Relaxed surfaces of ScBeCH (P63mc)

Miller indices refer to the conventional cell with roughly a = 3.2 Å, c = 8.7 Å. A slab's termination, or an adsorbate's site, needn't be the most stable one. Unless it was free, the lattice is the bulk crystal's, which may come from another functional.

A (0001) slab (4 Be, 4 C, 4 H and 4 Sc atoms), relaxed in r2SCAN with the first 6 atoms held:
16
Lattice="3.2704 0 0 -1.6352 2.8323 0 0 0 28.8943" pbc="T T F"
Sc 0 1.888 11.973
C 1.635 0.944 13.283
Be 0 0 13.735
H 0 0 15.159
Sc 1.635 0.944 15.828
C 0 1.888 17.138
H 0 0 7.045
Sc 1.635 0.944 8.088
C 0 1.888 9.341
Be 0 0 9.837
H 0 0 11.257
Be 0 0 17.609
H 0 0 19.028
Sc 0 1.888 19.767
C 1.635 0.944 21.02
Be 0 0 21.478
